Relaxed surfaces of Hf2Zr8ZnSb5 (I422)

Miller indices refer to the conventional cell with roughly a = 11.2 Å, c = 5.6 Å. A slab's termination, or an adsorbate's site, needn't be the most stable one. Unless it was free, the lattice is the bulk crystal's, which may come from another functional.

A (001) slab (6 Hf, 15 Sb, 3 Zn and 24 Zr atoms), relaxed in RPBE with the first 16 atoms held:
48
Lattice="11.2275 0 0 0 11.2275 0 0 0 22.0737" pbc="T T F"
Sb 0 0 10.316
Hf 5.614 0 10.316
Hf 0 5.614 10.316
Zn 5.614 5.614 10.316
Sb 7.444 1.831 11.725
Zr 4.754 3.163 11.692
Sb 1.831 3.783 11.725
Zr 8.065 4.754 11.692
Zr 3.163 6.473 11.692
Sb 9.397 7.444 11.725
Zr 6.473 8.065 11.692
Sb 3.783 9.397 11.725
Zr 2.451 0.86 11.757
Zr 10.368 2.451 11.757
Zr 0.86 8.776 11.757
Zr 8.776 10.368 11.757
Zn 0 0 7.468
Sb 5.614 5.614 7.497
Hf 5.614 0 7.603
Hf 0 5.614 7.603
Sb 3.723 1.893 8.909
Sb 9.335 3.723 8.909
Sb 1.893 7.504 8.909
Sb 7.504 9.335 8.909
Zr 8.673 0.822 8.985
Zr 0.822 2.554 8.985
Zr 6.412 3.121 8.992
Zr 3.121 4.816 8.992
Zr 8.106 6.412 8.992
Zr 4.816 8.106 8.992
Zr 10.405 8.673 8.985
Zr 2.554 10.405 8.985
Zn 0 0 13.247
Hf 5.614 0 13.294
Hf 0 5.614 13.294
Sb 5.614 5.614 13.318
Zr 8.738 0.842 14.305
Zr 0.842 2.489 14.305
Zr 6.487 3.018 14.298
Zr 3.018 4.74 14.298
Zr 8.209 6.487 14.298
Zr 4.74 8.209 14.298
Zr 10.386 8.738 14.305
Zr 2.489 10.386 14.305
Sb 3.771 1.832 14.656
Sb 9.396 3.771 14.656
Sb 1.832 7.457 14.656
Sb 7.457 9.396 14.656

A (001) slab (6 Hf, 15 Sb, 3 Zn and 24 Zr atoms), relaxed in RPBE with the first 20 atoms held:
48
Lattice="11.2275 0 0 0 11.2275 0 0 0 22.0737" pbc="T T F"
Zn 0 0 6.218
Sb 5.614 5.614 6.247
Hf 5.614 0 6.353
Hf 0 5.614 6.353
Zr 8.673 0.822 7.735
Sb 3.723 1.893 7.659
Zr 0.822 2.554 7.735
Zr 6.412 3.121 7.742
Sb 9.335 3.723 7.659
Zr 3.121 4.816 7.742
Zr 8.106 6.412 7.742
Sb 1.893 7.504 7.659
Zr 4.816 8.106 7.742
Zr 10.405 8.673 7.735
Sb 7.504 9.335 7.659
Zr 2.554 10.405 7.735
Sb 0 0 9.066
Hf 5.614 0 9.066
Hf 0 5.614 9.066
Zn 5.614 5.614 9.066
Sb 7.427 1.798 10.441
Sb 1.798 3.801 10.441
Sb 9.429 7.427 10.441
Sb 3.801 9.429 10.441
Zr 2.426 0.884 10.503
Zr 10.343 2.426 10.503
Zr 4.754 3.223 10.461
Zr 8.005 4.754 10.461
Zr 3.223 6.473 10.461
Zr 6.473 8.005 10.461
Zr 0.884 8.802 10.503
Zr 8.802 10.343 10.503
Zn 0 0 11.995
Hf 5.614 0 12.042
Hf 0 5.614 12.042
Sb 5.614 5.614 12.146
Zr 8.74 0.839 13.039
Zr 0.839 2.488 13.039
Zr 6.496 3.001 13.036
Zr 3.001 4.731 13.036
Zr 8.227 6.496 13.036
Zr 4.731 8.227 13.036
Zr 10.388 8.74 13.039
Zr 2.488 10.388 13.039
Sb 3.769 1.832 13.393
Sb 9.396 3.769 13.393
Sb 1.832 7.459 13.393
Sb 7.459 9.396 13.393

A (001) slab with H added as an adsorbate (1 H, 6 Hf, 15 Sb, 3 Zn and 24 Zr atoms), relaxed in RPBE with the first 20 atoms held:
49
Lattice="11.2275 0 0 0 11.2275 0 0 0 22.0737" pbc="T T F"
Zn 0 0 6.218
Sb 5.614 5.614 6.247
Hf 5.614 0 6.353
Hf 0 5.614 6.353
Zr 8.673 0.822 7.735
Sb 3.723 1.893 7.659
Zr 0.822 2.554 7.735
Zr 6.412 3.121 7.742
Sb 9.335 3.723 7.659
Zr 3.121 4.816 7.742
Zr 8.106 6.412 7.742
Sb 1.893 7.504 7.659
Zr 4.816 8.106 7.742
Zr 10.405 8.673 7.735
Sb 7.504 9.335 7.659
Zr 2.554 10.405 7.735
Sb 0 0 9.066
Hf 5.614 0 9.066
Hf 0 5.614 9.066
Zn 5.614 5.614 9.066
Sb 7.423 1.795 10.445
Zr 4.748 3.221 10.449
Sb 1.794 3.806 10.445
Sb 9.431 7.42 10.431
Sb 3.806 9.433 10.448
Zr 2.425 0.891 10.495
Zr 10.338 2.434 10.495
Zr 7.998 4.753 10.457
Zr 3.216 6.479 10.454
Zr 6.477 7.998 10.458
Zr 0.884 8.809 10.503
Zr 8.809 10.338 10.503
Zn 0.006 0.026 11.998
Hf 0.001 5.619 12.123
Sb 5.586 5.607 12.123
Hf 5.621 11.223 12.052
Zr 8.741 0.819 13.041
Zr 0.828 2.502 13.041
Zr 6.485 3.011 13.035
Zr 2.982 4.737 13.046
Zr 8.206 6.477 13.019
Zr 4.762 8.228 13.04
Zr 10.408 8.755 13.025
Zr 2.48 10.402 13.034
Sb 3.764 1.836 13.383
Sb 9.368 3.725 13.379
Sb 1.887 7.49 13.386
Sb 7.478 9.38 13.395
H 10.152 6.768 13.529

A (001) slab with H added as an adsorbate (1 H, 6 Hf, 15 Sb, 3 Zn and 24 Zr atoms), relaxed in RPBE with the first 28 atoms held:
49
Lattice="11.2275 0 0 0 11.2275 0 0 0 22.0737" pbc="T T F"
Sb 3.771 1.832 6.167
Sb 9.396 3.771 6.167
Sb 1.832 7.457 6.167
Sb 7.457 9.396 6.167
Zr 8.738 0.842 6.518
Zr 0.842 2.489 6.518
Zr 6.487 3.018 6.526
Zr 3.018 4.74 6.526
Zr 8.209 6.487 6.526
Zr 4.74 8.209 6.526
Zr 10.386 8.738 6.518
Zr 2.489 10.386 6.518
Hf 5.614 0 7.53
Hf 0 5.614 7.53
Sb 5.614 5.614 7.506
Zn 0 0 7.577
Zr 2.451 0.86 9.066
Sb 7.444 1.831 9.099
Zr 10.368 2.451 9.066
Zr 4.754 3.163 9.132
Sb 1.831 3.783 9.099
Zr 8.065 4.754 9.132
Zr 3.163 6.473 9.132
Sb 9.397 7.444 9.099
Zr 6.473 8.065 9.132
Zr 0.86 8.776 9.066
Sb 3.783 9.397 9.099
Zr 8.776 10.368 9.066
Sb 0.006 0.008 10.504
Zn 5.607 5.603 10.494
Hf 11.215 5.615 10.474
Hf 5.641 11.199 10.492
Zr 8.678 0.808 11.837
Zr 6.421 3.12 11.827
Zr 8.117 6.389 11.83
Zr 4.825 8.082 11.83
Zr 10.427 8.664 11.824
Zr 2.551 10.375 11.835
Sb 3.755 1.85 11.858
Zr 0.868 2.561 11.902
Sb 9.357 3.701 11.905
Zr 3.121 4.764 11.874
Sb 1.904 7.463 11.918
Sb 7.52 9.311 11.922
H 1.526 4.097 13.239
Hf 0.032 5.559 13.197
Hf 5.629 11.197 13.207
Sb 5.635 5.597 13.328
Zn 0.025 11.217 13.352
